Relaxed point defects in Sr16As2Ge3Te7 (P1)

Each is one defect in a periodic cell, named by the atoms that it adds and removes. Nearby atoms may have rearranged, and its site needn't be the most stable one. Unless it was free, the lattice is the bulk crystal's, which may come from another functional.

One Te vacancy (As6Ge9Sr48Te20), relaxed in r2SCAN+rVV10:
83
Lattice="9.6916 9.6905 -0.0246 9.6963 19.3512 9.8681 19.3856 -0.0275 9.929" pbc="T T T"
As 9.715 9.696 0.045
Sr 3.112 4.167 2.012
Sr 6.635 5.272 1.956
Sr 8.95 11.579 2.892
Sr 10.139 7.902 2.992
Te 12.036 10.756 3.686
Sr 15.149 11.547 4.359
Sr 14.161 17.635 4.406
Sr 13.875 7.868 4.473
Ge 14.53 14.566 4.898
Ge 14.513 4.861 4.955
Sr 11.506 13.907 5.327
Sr 11.501 4.196 5.359
Sr 7.861 5.404 5.372
Te 10.737 7.259 6.214
Te 8.597 12.093 6.202
Te 18.287 12.051 6.214
Sr 17.514 18.692 6.841
Sr 17.497 8.995 6.945
Sr 11.513 10.327 6.977
Sr 21.204 10.324 6.99
Ge 14.544 19.334 7.323
Ge 14.505 9.64 7.401
Ge 24.2 9.639 7.431
Sr 13.919 6.61 7.833
Sr 13.905 16.306 7.758
Sr 15.183 22.32 7.931
Sr 15.176 2.937 7.987
Sr 15.178 12.626 7.965
Te 12.058 13.401 8.634
Te 21.748 13.406 8.637
Te 16.993 15.646 8.627
Te 17 25.332 8.616
Te 16.997 5.958 8.666
Sr 20.048 6.632 9.525
Sr 18.653 12.688 9.527
Sr 20.051 16.318 9.476
Sr 18.657 22.368 9.483
Sr 20.058 26 9.499
Sr 18.649 2.997 9.552
As 19.444 9.672 9.925
As 19.443 19.358 9.883
Sr 22.54 10.367 10.338
Sr 16.367 18.813 10.308
Sr 12.829 20.047 10.319
Sr 22.533 20.059 10.309
Sr 16.368 9.147 10.388
Sr 26.057 9.13 10.465
Te 23.161 7.255 11.136
As 25.366 12.064 11.133
Te 13.442 16.946 11.07
Te 23.145 16.954 11.106
As 15.655 21.711 11.074
As 25.36 21.748 11.086
Sr 22.506 13.84 11.914
Sr 16.346 14.997 11.861
Sr 26.041 15.017 11.881
Sr 22.501 23.535 11.891
Ge 19.429 14.493 12.349
Ge 19.409 24.198 12.341
Ge 29.124 14.514 12.354
Sr 20.058 17.495 12.843
Sr 18.659 21.178 12.777
Sr 28.373 21.186 12.79
Sr 29.804 17.496 12.888
Te 26.672 27.92 13.537
Te 21.779 10.729 13.608
Te 26.713 18.245 13.596
Te 21.754 20.42 13.583
Sr 24.868 21.233 14.247
Sr 24.869 11.599 14.293
Sr 23.628 17.566 14.414
Ge 24.21 14.55 14.861
Sr 30.886 23.559 15.227
Sr 27.232 24.803 15.234
Sr 27.24 15.141 15.283
Te 27.989 21.737 16.111
Te 30.134 26.612 16.104
Te 30.134 16.925 16.165
Sr 27.202 18.675 16.892
Sr 30.928 19.983 16.85
Sr 33.302 25.957 17.713
Te 31.442 23.052 18.535
